Relaxed structures: P63/mmc Al5C3N(0001) on Pn-3m Cu2O(111)

3 cells of Al5C3N(0001) on 1 of Cu2O(111), with [01-10] along [10-1]; the film is strained by +4.2% and +4.2% in the plane and −1.7% along its normal. The learned potential PET-MAD placed the film on the substrate, for up to three pairs of terminations. DFT then relaxed up to 6 Å on each side of the interface, with the rest of the substrate held and the rest of the film rigid, and the same atoms of each slab alone.

The strained slab of P63/mmc Al5C3N(0001) alone (30 Al, 18 C and 6 N atoms), relaxed in r2SCAN+rVV10:
54
Lattice="5.996 0 0 -2.998 5.1927 0 0 0 32" pbc="T T F"
Al 5.485 0.766 6.753
Al 2.487 2.497 6.753
Al -0.511 4.228 6.753
C 3.486 0.766 6.932
C 0.488 2.497 6.932
C 3.486 4.228 6.932
Al 3.487 0.767 8.869
Al 0.489 2.498 8.869
Al 3.487 4.229 8.869
C 5.485 0.767 9.86
C 2.487 2.498 9.86
C -0.511 4.229 9.86
Al 1.488 0.768 10.84
Al 4.487 2.499 10.84
Al 1.488 4.229 10.84
C 1.488 0.768 12.752
C 4.486 2.499 12.752
C 1.488 4.23 12.752
Al 5.486 0.769 13.017
Al 2.488 2.499 13.017
Al -0.51 4.23 13.017
Al 1.49 0.769 14.964
N 5.488 0.768 14.962
N 2.49 2.499 14.962
Al 4.487 2.5 14.964
N -0.508 4.23 14.962
Al 1.49 4.231 14.964
Al 5.486 0.768 16.907
Al 2.488 2.499 16.907
Al -0.51 4.23 16.907
C 1.489 0.768 17.172
C 4.487 2.499 17.172
C 1.489 4.23 17.172
Al 1.489 0.769 19.087
Al 4.487 2.5 19.087
Al 1.489 4.231 19.087
C 5.485 0.769 20.065
C 2.487 2.5 20.065
C -0.511 4.231 20.065
Al 3.487 0.77 21.044
Al 0.489 2.501 21.044
Al 3.487 4.231 21.044
C 3.489 0.765 22.955
C 0.491 2.496 22.955
C 3.489 4.227 22.955
Al 5.488 0.766 23.254
Al 2.49 2.497 23.254
Al -0.508 4.228 23.254
Al 3.485 0.767 25.098
Al 0.487 2.498 25.098
Al 3.485 4.228 25.098
N 5.483 0.766 25.242
N 2.486 2.497 25.242
N -0.512 4.228 25.242

The interface (30 Al, 18 C, 36 Cu, 6 N and 18 O atoms), relaxed in r2SCAN+rVV10:
108
Lattice="5.996 0 0 -2.998 5.1927 0 0 0 56" pbc="T T F"
O 2.999 1.243 7.613
Cu 1.519 0.443 8.267
Cu 4.487 0.474 8.284
Cu 2.973 2.923 8.279
Cu 0.066 2.376 8.496
O 2.997 4.707 8.77
O -0.016 3.453 10.059
Cu 3.002 4.97 10.608
Cu -0.008 5.177 10.637
Cu -1.496 2.603 10.724
Cu 1.473 2.617 10.731
O 2.985 1.713 11.245
O 0 0 12.443
Cu 0 1.731 13.055
Cu 2.998 1.731 13.055
Cu -1.499 4.327 13.055
Cu 1.499 4.327 13.055
O 0 3.462 13.667
O 2.998 1.731 14.891
Cu 1.499 0.865 15.503
Cu 4.497 0.865 15.503
Cu 0 3.462 15.503
Cu 2.998 3.462 15.503
O 0 0 16.115
O 0 3.462 17.338
Cu 0 0 17.95
Cu 2.998 0 17.95
Cu -1.499 2.596 17.95
Cu 1.499 2.596 17.95
O 2.998 1.731 18.562
O 0 0 19.786
Cu 0 1.731 20.398
Cu 2.998 1.731 20.398
Cu -1.499 4.327 20.398
Cu 1.499 4.327 20.398
O 0 3.462 21.01
O 2.998 1.731 22.234
Cu 1.499 0.865 22.846
Cu 4.497 0.865 22.846
Cu 0 3.462 22.846
Cu 2.998 3.462 22.846
O 0.001 0.002 23.389
O -0.018 3.454 24.677
Cu 2.929 5.098 25.198
Cu 1.49 2.542 25.332
Cu 4.442 2.542 25.284
Cu 2.994 0.015 25.366
O 2.972 1.724 26.139
O 2.895 4.976 27.012
Cu -0.11 1.562 27.324
Cu -1.423 4.296 27.326
Cu 1.337 4.143 27.502
Cu 3.234 2.28 27.986
O -0.143 3.206 28.089
Al -0.277 2.933 29.909
N 3.563 2.875 29.867
N 0.647 1.131 30.004
N 0.687 4.698 30.064
Al 2.619 4.669 30.139
Al 2.599 1.102 30.158
Al 3.647 2.876 31.92
Al 0.621 1.18 31.963
Al 0.643 4.618 31.989
C -0.377 2.898 32.22
C 2.659 4.604 32.248
C 2.631 1.171 32.257
Al -0.377 2.893 34.141
Al 2.632 1.171 34.16
Al 2.653 4.609 34.155
C 0.637 1.159 35.14
C 3.635 2.89 35.14
C 0.637 4.621 35.14
Al 4.634 1.159 36.119
Al 1.637 2.89 36.119
Al -1.361 4.621 36.119
C 4.635 1.16 38.033
C 1.637 2.891 38.033
C -1.361 4.622 38.033
Al 0.638 1.161 38.299
Al 3.636 2.892 38.299
Al 0.638 4.622 38.299
N 0.637 1.161 40.244
Al 4.635 1.161 40.246
Al 1.637 2.891 40.246
N 3.635 2.892 40.244
Al -1.361 4.622 40.246
N 0.637 4.623 40.244
Al 0.637 1.16 42.191
Al 3.635 2.891 42.191
Al 0.637 4.622 42.191
C 4.634 1.16 42.455
C 1.636 2.891 42.455
C -1.362 4.622 42.455
Al 4.633 1.155 44.369
Al 1.635 2.886 44.369
Al -1.362 4.617 44.369
C 0.636 1.157 45.344
C 3.634 2.888 45.344
C 0.636 4.619 45.344
Al 2.637 1.156 46.326
Al -0.361 2.887 46.326
Al 2.637 4.618 46.326
C 2.632 1.157 48.267
C -0.366 2.888 48.267
C 2.632 4.618 48.267
Al 0.634 1.157 48.451
Al 3.632 2.888 48.451
Al 0.634 4.619 48.451

The strained slab of P63/mmc Al5C3N(0001) alone (30 Al, 18 C and 6 N atoms), relaxed in r2SCAN+rVV10:
54
Lattice="5.996 0 0 -2.998 5.1927 0 0 0 32" pbc="T T F"
N 0.631 1.174 6.765
N 3.629 2.904 6.765
N 0.631 4.635 6.765
Al 2.629 1.174 6.904
Al -0.369 2.905 6.904
Al 2.629 4.636 6.904
Al 0.63 1.174 8.746
Al 3.628 2.905 8.746
Al 0.631 4.636 8.746
C 2.629 1.174 9.037
C -0.369 2.904 9.037
C 2.629 4.635 9.037
Al 2.629 1.175 10.947
Al -0.369 2.905 10.947
Al 2.629 4.636 10.947
C 0.63 1.175 11.932
C 3.628 2.906 11.932
C 0.63 4.637 11.932
Al 4.628 1.175 12.912
Al 1.63 2.906 12.912
Al -1.368 4.637 12.912
C 4.628 1.176 14.826
C 1.63 2.907 14.826
C -1.368 4.638 14.826
Al 0.631 1.176 15.092
Al 3.63 2.907 15.092
Al 0.631 4.638 15.092
N 0.63 1.177 17.037
Al 4.629 1.176 17.038
Al 1.631 2.907 17.038
N 3.628 2.907 17.037
Al -1.367 4.638 17.038
N 0.63 4.638 17.037
Al 0.63 1.176 18.983
Al 3.628 2.907 18.983
Al 0.631 4.638 18.983
C 4.627 1.175 19.247
C 1.629 2.906 19.247
C -1.369 4.637 19.247
Al 4.627 1.171 21.162
Al 1.629 2.902 21.162
Al -1.369 4.633 21.162
C 0.629 1.172 22.137
C 3.627 2.903 22.137
C 0.629 4.634 22.137
Al 2.63 1.172 23.119
Al -0.368 2.903 23.119
Al 2.63 4.634 23.119
C 2.625 1.172 25.06
C -0.373 2.903 25.06
C 2.625 4.634 25.06
Al 0.627 1.173 25.243
Al 3.625 2.903 25.243
Al 0.627 4.634 25.243
